Relaxed structures from a DFT study of a stack of HfSiO4 on Si(001)

They can include metastable forms and reference structures, such as a clean host or a free molecule. Learned potentials proposed many of the starting structures, and made any amorphous part.

A periodic cell (H4Hf19O88Si123), relaxed in r2SCAN:
234
Lattice="10.8885 0 0 0 10.8885 0 -1.2979 0.0441 32.6726" pbc="T T T"
O 9.247 1.434 0.137
O 1.208 3.942 0.06
O 3.594 6.82 0.067
Si 4.828 5.778 0.43
Si 5.629 10.25 0.439
Si 0.254 5.229 0.45
Si 8.106 2.506 0.628
Si 7.436 8.655 0.617
Si 10.352 0.353 0.684
Si 2.283 2.889 0.742
Si 2.553 7.93 0.719
Si 9.33 4.188 1.726
Si 6.483 1.244 1.76
Si 6.454 6.878 1.787
Si 3.845 9.535 1.847
Si 3.848 4.155 1.898
Si 9.192 9.574 1.876
Si 1.044 1.418 2.039
Si 1.106 6.731 2.055
Si 5.193 2.69 3.146
Si 7.89 5.494 3.083
Si 10.56 8.178 3.217
Si 2.469 10.89 3.224
Si 7.858 0.03 3.273
Si 10.582 2.851 3.284
Si 5.127 8.156 3.275
Si 2.508 5.433 3.379
Si 6.565 4.092 4.493
Si 3.808 1.39 4.572
Si 9.226 1.43 4.596
Si 9.193 6.822 4.561
Si 1.083 9.53 4.565
Si 6.502 9.537 4.616
Si 1.082 4.106 4.68
Si 3.824 6.832 4.692
Si 10.615 0.037 5.913
Si 7.879 2.774 5.95
Si 5.219 5.433 5.938
Si 5.147 0.029 5.956
Si 2.445 2.714 5.978
Si 10.577 5.494 5.956
Si 2.425 8.201 5.982
Si 7.864 8.173 5.961
Si 1.075 1.36 7.334
Si 6.519 1.398 7.298
Si 3.823 4.098 7.296
Si 9.24 4.119 7.33
Si 1.054 6.841 7.317
Si 6.531 6.804 7.344
Si 3.79 9.564 7.339
Si 9.252 9.557 7.277
Si 7.883 0.02 8.637
Si 2.443 5.47 8.636
Si 2.432 0.02 8.714
Si -0.285 2.743 8.681
Si 5.172 2.751 8.666
Si 7.892 5.461 8.717
Si -0.292 8.208 8.665
Si 5.153 8.181 8.687
Si 3.825 1.403 10.03
Si 9.215 1.374 10.023
Si 1.105 4.116 10.018
Si 3.771 6.819 10.04
Si 9.254 6.855 10.044
Si 6.542 9.552 10.03
Si 6.51 4.096 10.064
Si 1.063 9.53 10.057
Si 5.184 0.038 11.381
Si 7.848 2.703 11.417
Si 2.493 2.783 11.382
Si -0.253 5.491 11.368
Si 5.139 5.474 11.405
Si 2.42 8.168 11.429
Si 7.886 8.193 11.419
Si -0.319 10.897 11.375
Si 1.103 1.382 12.628
Si 9.246 4.118 12.66
Si 3.83 9.559 12.717
Si 6.487 1.357 12.845
Si 3.829 4.124 12.826
Si 1.068 6.807 12.823
Si 6.493 6.834 12.764
Si 9.23 9.561 12.8
Si -0.23 2.759 13.927
Si 2.44 0.044 14.003
Si 7.853 5.403 14.041
Si 5.167 8.249 14.141
Si 5.152 2.748 14.239
Si 2.467 5.478 14.204
Si -0.323 8.176 14.165
Si 7.848 10.867 14.21
Si 9.317 1.452 15.293
Si 1.053 4.039 15.418
Si 9.086 6.825 15.433
Si 1.15 9.568 15.402
Si 3.665 1.382 15.506
Si 6.602 4.077 15.575
Si 3.855 6.875 15.55
Si 6.52 9.498 15.687
Si -0.131 0.198 16.607
Si -0.501 5.305 16.585
Si 5.622 5.878 16.715
Si 8.357 2.97 16.795
Si 2.734 8.53 16.824
Si 4.894 10.793 16.826
Si 2.011 2.448 16.889
Si 7.319 7.547 16.89
O 9.36 4.205 17.252
O 0.897 1.277 17.375
O 3.846 9.643 17.527
H 9.978 10.338 17.623
O 0.32 6.184 17.675
O 5.351 0.822 18.112
O 8.201 2.043 18.099
H 5.248 5.522 18.106
O 2.067 8.213 18.287
O 2.373 2.986 18.371
O 7.624 7.54 18.503
Hf 0.573 7.17 19.315
O 3.142 0.645 19.62
Si 4.774 1.002 19.608
O -0.322 0.454 19.839
O 9.903 8.566 19.774
Hf 3.186 9.418 19.893
Hf 8.829 1.725 19.957
Hf 1.507 2.099 19.979
O 9.802 5.888 20.009
O -0.125 3.264 20.147
O 4.146 7.734 20.09
O 5.081 2.449 20.233
O 7.501 0.389 20.302
O 4.324 5.048 20.252
O 1.936 6.253 20.326
O 1.261 9.218 20.345
O 8.312 3.64 20.448
Hf 8.232 7.293 20.369
Si -0.239 9.846 20.51
O 5.192 10.539 20.474
Si 9.703 4.391 20.722
Si 3.507 6.372 20.736
Si 4.232 3.621 21.01
O 2.691 3.171 21.093
O 7.589 8.99 21.276
Si 6.612 10.365 21.443
O 7.035 6.227 21.659
O 1.378 0.95 21.888
O 9.326 1.664 22.107
O 3.161 9.762 22.054
O -0.637 9.907 22.073
O 9.947 4.732 22.297
O 3.612 6.573 22.317
O 9.285 7.363 22.351
O 4.893 3.882 22.502
O 5.727 9.248 22.61
Si 2.658 0.297 22.715
O 6.905 0.574 22.654
O 3.828 1.354 22.919
Si 8.013 1.672 23.123
Si 9.651 6.036 23.225
Hf 7.337 8.006 23.2
Hf -0.19 0.398 23.316
Hf 6.542 5.042 23.329
Hf 4.122 8.194 23.327
O 7.331 3.114 23.369
O 5.727 6.968 23.904
O 2.071 7.995 24.021
O 8.239 5.902 24.058
O 1.844 10.903 24.104
Hf 4.566 2.682 24.199
O 0.035 6.184 24.185
O 8.897 0.999 24.353
O 7.832 9.144 24.665
Si 1.336 6.819 24.882
O 5.672 1.306 25.016
O -0.24 10.023 24.956
O 5.614 4.384 25.168
O 2.436 5.665 25.211
O 3.968 9.212 25.166
O 3.003 3.113 25.329
Hf 1.739 9.433 25.726
Hf 8.857 10.324 25.799
Si 2.521 4.39 26.206
O 0.959 7.679 26.203
Si 5.906 1.098 26.58
Si 4.527 9.267 26.691
O 7.443 0.684 26.919
O -1.057 1.179 26.95
O 1.062 4.278 26.932
O 5.653 8.164 27.063
O 5.059 10.729 27.083
Hf 5.707 4.423 27.211
O 1.202 10.629 27.22
O 5.618 2.494 27.305
O 3.583 4.611 27.445
O 8.978 9.174 27.405
O 3.158 9.099 27.525
O 7.625 4.716 27.733
Si 0.207 0.778 27.819
O 1.132 2.017 28.394
O 5.186 6.144 28.643
Si 5.8 7.651 28.621
Hf 8.405 1.1 28.679
Hf 0.598 4.097 28.779
O 9.567 3.209 28.886
Si 8.472 8.892 28.905
Si 8.645 4.602 28.984
O 7.384 7.678 28.998
O 3.539 0.847 29.058
O -0.924 5.614 29.055
O -0.591 0.304 29.184
O 5.249 3.809 29.544
O 7.838 10.268 29.466
Si 2.312 1.698 29.575
O 1.619 5.719 29.637
O 4.907 8.568 29.587
Hf 3.679 5.047 29.697
Hf 3.348 9.779 29.662
O 7.172 2.077 29.785
O -1.086 8.511 29.82
O 2.408 3.31 29.892
O 1.616 8.775 29.924
O 7.722 4.556 30.327
Si 6.547 3.404 30.428
Hf 0.178 7.019 30.395
O 1.578 0.671 30.605
Hf 0.196 10.103 30.739
O 3.979 5.39 31.586
O 3.85 10.264 31.561
O -0.949 6.102 31.718
H 6.563 8.295 31.921
O 6.112 3.197 31.963
O -1.042 10.796 32.042
O 0.403 8.428 32.057
H 1.691 2.228 32.325

A periodic cell (H4Hf19O88Si123), relaxed in HSE06:
234
Lattice="10.8885 0 0 0 10.8885 0 -1.2979 0.0441 32.6726" pbc="T T T"
O 1.197 3.94 0.101
O 3.596 6.819 0.1
O 9.251 1.428 0.165
Si 4.825 5.774 0.448
Si 0.248 5.228 0.476
Si 5.624 10.248 0.464
Si 8.11 2.501 0.641
Si 10.352 0.346 0.71
Si 2.55 7.927 0.736
Si 7.427 8.658 0.65
Si 2.276 2.889 0.77
Si 9.327 4.184 1.745
Si 6.483 1.241 1.774
Si 6.449 6.874 1.807
Si 3.845 4.154 1.917
Si 3.842 9.53 1.868
Si 9.186 9.575 1.903
Si 1.041 1.414 2.064
Si 1.102 6.733 2.074
Si 7.888 5.492 3.098
Si 5.193 2.688 3.158
Si 10.556 8.177 3.235
Si 2.469 10.886 3.242
Si 7.853 0.032 3.292
Si 10.577 2.85 3.301
Si 5.124 8.151 3.29
Si 2.506 5.433 3.395
Si 6.563 4.089 4.504
Si 3.808 1.388 4.583
Si 9.223 1.429 4.61
Si 9.19 6.819 4.574
Si 1.081 9.527 4.578
Si 6.498 9.535 4.627
Si 1.08 4.105 4.692
Si 3.821 6.831 4.706
Si 10.613 0.036 5.92
Si 5.218 5.43 5.945
Si 5.145 0.026 5.964
Si 2.444 2.712 5.985
Si 7.876 2.773 5.96
Si 10.575 5.492 5.965
Si 2.422 8.2 5.992
Si 7.862 8.171 5.969
Si 1.074 1.358 7.337
Si 6.517 1.395 7.302
Si 3.822 4.096 7.299
Si 9.239 4.118 7.336
Si 1.052 6.839 7.323
Si 6.529 6.801 7.348
Si 3.788 9.563 7.345
Si 9.251 9.555 7.28
Si 7.883 0.018 8.636
Si 2.442 5.468 8.635
Si 2.43 0.019 8.716
Si -0.286 2.741 8.681
Si 5.17 2.75 8.666
Si 7.891 5.46 8.719
Si -0.294 8.207 8.665
Si 5.152 8.179 8.687
Si 3.823 1.402 10.027
Si 9.214 1.372 10.02
Si 1.106 4.113 10.013
Si 3.77 6.817 10.036
Si 9.253 6.854 10.04
Si 6.542 9.55 10.025
Si 6.509 4.093 10.061
Si 1.062 9.528 10.055
Si 5.184 0.037 11.37
Si 7.848 2.7 11.41
Si 2.493 2.783 11.376
Si -0.252 5.488 11.357
Si 5.139 5.473 11.397
Si 2.42 8.167 11.422
Si 7.886 8.191 11.412
Si -0.32 10.896 11.369
Si 1.102 1.381 12.619
Si 9.247 4.118 12.646
Si 3.832 9.559 12.704
Si 6.485 1.354 12.833
Si 3.83 4.124 12.816
Si 1.068 6.802 12.81
Si 6.493 6.833 12.752
Si 9.229 9.559 12.789
Si -0.232 2.76 13.912
Si 2.445 0.044 13.986
Si 7.853 5.402 14.025
Si -0.322 8.172 14.144
Si 5.17 8.248 14.125
Si 5.154 2.748 14.225
Si 2.47 5.477 14.189
Si 7.842 10.862 14.196
Si 9.309 1.45 15.271
Si 1.054 4.04 15.4
Si 9.085 6.824 15.412
Si 1.154 9.561 15.372
Si 3.669 1.384 15.489
Si 3.86 6.878 15.529
Si 6.608 4.076 15.556
Si 6.517 9.492 15.673
Si -0.132 0.19 16.565
Si -0.5 5.306 16.561
Si 5.628 5.88 16.688
Si 8.36 2.967 16.778
Si 2.737 8.533 16.804
Si 4.893 10.793 16.813
Si 2.005 2.439 16.863
Si 7.326 7.544 16.874
O 9.362 4.204 17.215
O 0.9 1.263 17.316
O 3.841 9.648 17.507
H 9.989 10.335 17.593
O 0.307 6.183 17.659
O 5.348 0.815 18.103
O 8.211 2.057 18.092
H 5.245 5.518 18.074
O 2.072 8.212 18.262
O 2.35 2.967 18.351
O 7.638 7.536 18.484
Hf 0.585 7.169 19.292
O 3.153 0.651 19.619
Si 4.783 1.005 19.601
O -0.324 0.453 19.825
O 9.917 8.563 19.764
Hf 3.195 9.424 19.882
Hf 8.832 1.73 19.95
Hf 1.522 2.111 19.985
O 9.814 5.89 20.006
O 4.149 7.74 20.065
O 5.086 2.455 20.218
O -0.116 3.264 20.152
O 7.499 0.4 20.302
O 4.34 5.058 20.251
O 1.951 6.259 20.302
O 1.27 9.224 20.319
O 8.329 3.645 20.445
Hf 8.243 7.296 20.354
Si -0.229 9.847 20.494
O 5.198 10.545 20.469
Si 9.716 4.395 20.719
Si 3.516 6.383 20.72
Si 4.249 3.629 21.002
O 2.709 3.184 21.084
O 7.59 8.992 21.262
Si 6.619 10.369 21.437
O 7.055 6.235 21.658
O 1.384 0.956 21.882
O 3.166 9.769 22.048
O 9.327 1.658 22.103
O -0.617 9.908 22.054
O 9.958 4.741 22.292
O 3.617 6.602 22.296
O 9.29 7.367 22.341
O 4.907 3.882 22.495
O 5.736 9.25 22.604
Si 2.659 0.3 22.71
O 6.916 0.568 22.654
O 3.818 1.361 22.93
Si 8.019 1.669 23.12
Si 9.659 6.044 23.214
Hf 7.345 8.008 23.187
Hf -0.189 0.395 23.306
Hf 6.559 5.042 23.324
Hf 4.131 8.202 23.33
O 7.34 3.11 23.364
O 5.736 6.967 23.887
O 8.251 5.906 24.049
O 2.087 7.992 24.032
O 1.838 10.899 24.09
Hf 4.563 2.692 24.199
O 0.043 6.194 24.172
O 8.906 0.996 24.347
O 7.853 9.131 24.66
Si 1.336 6.822 24.885
O 5.665 1.32 25.022
O -0.242 10.032 24.95
O 5.624 4.386 25.163
O 2.426 5.667 25.226
O 3.961 9.216 25.177
O 3.007 3.127 25.331
Hf 1.732 9.439 25.721
Hf 8.855 10.32 25.797
Si 2.522 4.393 26.217
O 0.948 7.688 26.194
Si 5.904 1.104 26.58
Si 4.512 9.282 26.704
O 7.436 0.675 26.918
O 1.071 4.269 26.947
O -1.069 1.175 26.965
O 5.631 8.175 27.078
O 5.048 10.744 27.082
Hf 5.709 4.428 27.212
O 1.191 10.644 27.204
O 5.633 2.502 27.305
O 3.589 4.612 27.449
O 8.975 9.181 27.414
O 3.146 9.119 27.535
O 7.624 4.721 27.741
Si 0.199 0.775 27.828
O 1.119 2.012 28.412
O 5.179 6.145 28.648
Si 5.785 7.655 28.63
Hf 8.4 1.095 28.68
Hf 0.592 4.093 28.788
O 9.562 3.208 28.886
Si 8.466 8.894 28.91
Si 8.641 4.596 28.989
O 7.369 7.691 28.999
O 3.522 0.842 29.084
O -0.928 5.603 29.072
O -0.596 0.298 29.191
O 7.84 10.268 29.475
Si 2.295 1.692 29.592
O 5.252 3.814 29.56
O 4.889 8.561 29.599
Hf 3.676 5.039 29.712
O 1.61 5.711 29.653
Hf 3.34 9.779 29.689
O 7.173 2.078 29.786
O -1.097 8.503 29.83
O 2.398 3.305 29.896
O 1.603 8.784 29.938
O 7.722 4.549 30.332
Si 6.551 3.398 30.436
Hf 0.165 7.011 30.411
O 1.562 0.67 30.623
Hf 0.18 10.098 30.753
O 3.963 5.385 31.602
O 3.845 10.26 31.587
O -0.947 6.094 31.742
O 6.127 3.187 31.971
H 6.558 8.301 31.956
O 0.407 8.418 32.067
O -1.043 10.78 32.075
H 1.672 2.233 32.344
